Relaxed surfaces of Ag2CdSiS4 (Pc)

Miller indices refer to the conventional cell with roughly a = 6.6 Å, b = 6.8 Å, c = 10.4 Å, beta = 128.9°. A slab's termination, or an adsorbate's site, needn't be the most stable one. Unless it was free, the lattice is the bulk crystal's, which may come from another functional.

A (010) slab (8 Ag, 4 Cd, 16 S and 4 Si atoms), relaxed in r2SCAN:
32
Lattice="6.5923 0 0 -0.0624 7.9479 0 0 0 25.6771" pbc="T T F"
S 3.855 6.308 6.963
S 3.963 1.85 7.146
Ag 6.052 5.857 7.865
Cd 6.274 1.922 7.967
S 1.101 7.881 7.996
Si 3.317 0.035 8.083
Ag 3.453 4.159 8.247
S 0.836 4.002 8.753
S 4.043 0.05 10.13
Ag -0.044 7.886 10.314
Si 0.009 4.015 10.733
S 4.47 3.984 10.674
Ag 3.162 1.963 11.543
Cd 3.24 6.029 11.536
S 0.658 2.198 11.666
S 0.692 5.794 11.694
S 4.02 1.82 13.983
S 3.923 6.172 14.011
Cd 6.568 2.055 14.141
Ag 6.427 5.937 14.134
Si 3.337 0.041 14.944
S 1.205 0.01 15.004
Ag 3.283 3.912 15.363
S 0.716 4.024 15.547
S 4.163 0.028 16.924
Ag 0.188 0.185 17.43
Si -0.011 4.009 17.594
S 4.428 3.907 17.681
Cd 2.947 5.896 17.71
Ag 2.787 1.883 17.812
S 0.636 5.824 18.532
S 0.59 2.334 18.714

A (011) slab (8 Ag, 4 Cd, 16 S and 4 Si atoms), relaxed in r2SCAN with the first 12 atoms held:
32
Lattice="6.5923 0 0 -0.0624 10.4702 0 0 0 23.6977" pbc="T T F"
S 3.962 6.099 10.004
Ag 6.46 5.945 10.23
S 0.697 1.537 10.789
Ag 3.195 1.29 10.906
S 4.04 9.393 11.089
Ag -0.002 9.526 11.324
Ag 3.326 5.192 12.374
S 0.775 5.404 12.541
Cd 6.573 3.009 12.757
S 4.038 2.752 12.861
Cd 3.245 8.814 13.422
S 0.711 8.672 13.661
S 0.649 1.048 7.275
S 3.974 8.623 7.642
Ag 2.943 0.378 7.867
Cd 6.23 9.451 8.227
S 0.563 4.257 8.397
S 4.432 2.215 8.77
Si -0.007 2.286 8.89
Cd 2.927 4.156 8.954
S 1.151 7.992 9.554
Si 3.276 8.077 9.581
Si 0.012 6.691 14.12
S 4.464 6.703 14.097
Ag 6.314 0.133 14.825
Si 3.344 2.034 14.813
S 1.177 2.107 14.813
S 3.916 0.028 15.193
Ag 2.937 5.271 15.635
Ag 6.29 3.951 15.94
S 0.704 6.204 16.023
S 4.014 3.197 16.415

A (032) slab (24 Ag, 12 Cd, 48 S and 12 Si atoms), relaxed in r2SCAN with the first 43 atoms held:
96
Lattice="6.5923 0 0 -0.1872 27.4654 0 0 0 28.0366" pbc="T T F"
Ag 6.46 3.95 11.188
S 4.414 10.864 11.181
S 3.913 17.5 11.198
Ag 3.201 19.988 11.179
S 0.65 20.165 11.383
S 4.04 7.174 12.681
Ag -0.002 7.26 12.937
Ag 3.132 9.533 12.947
S 0.635 9.797 12.879
S 1.087 16.429 12.91
Si 3.216 16.455 12.928
Cd 3.121 23.349 12.891
S 3.9 14.426 12.967
Cd 6.573 0.59 13.117
Si -0.111 21.144 13.122
S 0.586 23.164 13.099
S 4.038 0.318 13.171
Ag 3.326 2.806 13.152
Ag 6.397 14.232 13.161
S 4.352 21.146 13.153
S 0.775 2.982 13.356
S 3.977 17.457 14.653
Cd 3.245 6.166 14.864
Ag -0.064 17.543 14.909
Ag 3.07 19.816 14.919
S 0.572 20.08 14.851
S 3.837 24.708 14.94
S 1.025 26.712 14.882
Si 3.154 26.738 14.9
Si 0.014 3.961 15.095
S 4.477 3.964 15.126
S 0.711 5.982 15.071
S 3.976 10.6 15.143
Cd 6.51 10.873 15.09
Ag 3.263 13.088 15.124
Ag 6.335 24.515 15.133
S 0.712 13.265 15.328
S 4.102 0.274 16.626
S 0.697 2.898 16.823
Cd 3.183 16.449 16.836
Ag 0.061 0.361 16.882
S 1.149 9.53 16.855
Si 3.279 9.555 16.873
S 3.747 24.189 7.188
S 0.39 27.12 7.345
Ag 2.688 26.336 7.847
Cd 6.02 24.891 7.865
S 0.908 23.145 8.849
S 3.609 21.151 8.913
S 4.358 0.601 9.001
Si 3.067 23.167 8.952
Si 6.518 0.601 9.139
S 0.543 2.626 9.062
S 3.977 7.09 9.165
S 0.622 9.988 9.348
Cd 2.909 2.496 9.643
Ag 5.881 21.379 9.69
Cd 6.244 7.785 9.875
Ag 2.944 9.275 9.86
S 3.785 24.336 10.643
S 0.398 26.944 10.849
S 1.156 6.086 10.904
Ag 6.36 24.273 10.9
Ag 2.956 26.781 10.94
Si 3.279 6.178 10.959
S 0.52 12.942 11.025
S 3.996 4.168 11.083
Si -0.029 10.911 11.162
Cd 2.904 12.8 11.457
Cd 6.153 18.04 11.899
Ag 2.973 2.439 16.332
Ag 6.229 7.616 16.613
S 3.843 7.494 16.91
S 0.67 16.264 16.934
Si -0.053 14.245 17.106
S 4.404 14.247 17.098
S 3.907 20.903 17.099
Cd -0.138 21.157 17.165
S 0.626 23.603 17.33
Ag 3.177 23.357 17.368
Ag 6.282 11.179 18.313
Ag 2.855 12.544 18.338
Cd 2.886 26.245 18.379
Ag 6.257 17.938 18.475
S 3.976 10.382 18.664
S 0.635 13.407 18.886
S 3.857 17.772 18.868
Si 3.283 19.812 18.877
S 1.107 19.866 18.969
S 0.558 26.69 19.023
Si -0.076 24.651 19.112
S 4.375 24.525 19.311
Ag 6.282 21.592 20.381
Ag 2.651 22.622 20.476
S 4.024 20.644 20.658
S 0.621 23.829 20.915

A (100) slab (12 Ag, 6 Cd, 24 S and 6 Si atoms), relaxed in r2SCAN with the first 16 atoms held:
48
Lattice="6.8159 0 0 0 10.2863 0 0 0 28.7562" pbc="T T F"
Ag 5.804 0.966 12.294
Ag 1.012 6.109 12.294
S 1.276 0.216 13.167
S 5.54 5.359 13.167
Ag 2.149 2.6 13.466
Ag 4.667 7.743 13.466
S 4.585 2.19 14.221
S 2.231 7.333 14.221
Si 5.568 3.997 14.804
Si 1.248 9.141 14.804
S 0.747 3.504 15.383
S 6.068 8.647 15.383
Cd 4.674 0.378 16.013
Cd 2.142 5.521 16.013
S 4.595 4.94 16.463
S 2.221 10.083 16.463
S 1.47 3.877 7.701
S 5.346 9.021 7.701
Ag 6.26 5.081 8.077
Ag 0.556 10.225 8.077
Ag 4.811 0.962 8.764
Ag 2.005 6.105 8.764
S 2.334 1.047 9.201
S 4.482 6.19 9.201
Si 1.326 2.911 9.59
Si 5.49 8.054 9.59
S 6.113 2.471 10.187
S 0.702 7.614 10.187
Cd 4.675 4.384 11.075
Cd 2.141 9.527 11.075
S 2.18 3.914 11.267
S 4.636 9.057 11.267
Ag 0.985 1.87 17.418
Ag 5.831 7.013 17.418
S 5.482 1.288 18.21
S 1.334 6.431 18.21
Ag 4.805 3.704 18.813
Ag 2.011 8.847 18.813
S 2.276 3.293 19.075
S 4.54 8.436 19.075
Si 1.341 5.071 19.908
Si 5.475 10.214 19.908
Cd 2.261 1.241 20.535
Cd 4.554 6.384 20.535
S 6.23 4.555 20.648
S 0.586 9.698 20.648
S 4.445 0.716 21.527
S 2.371 5.859 21.527
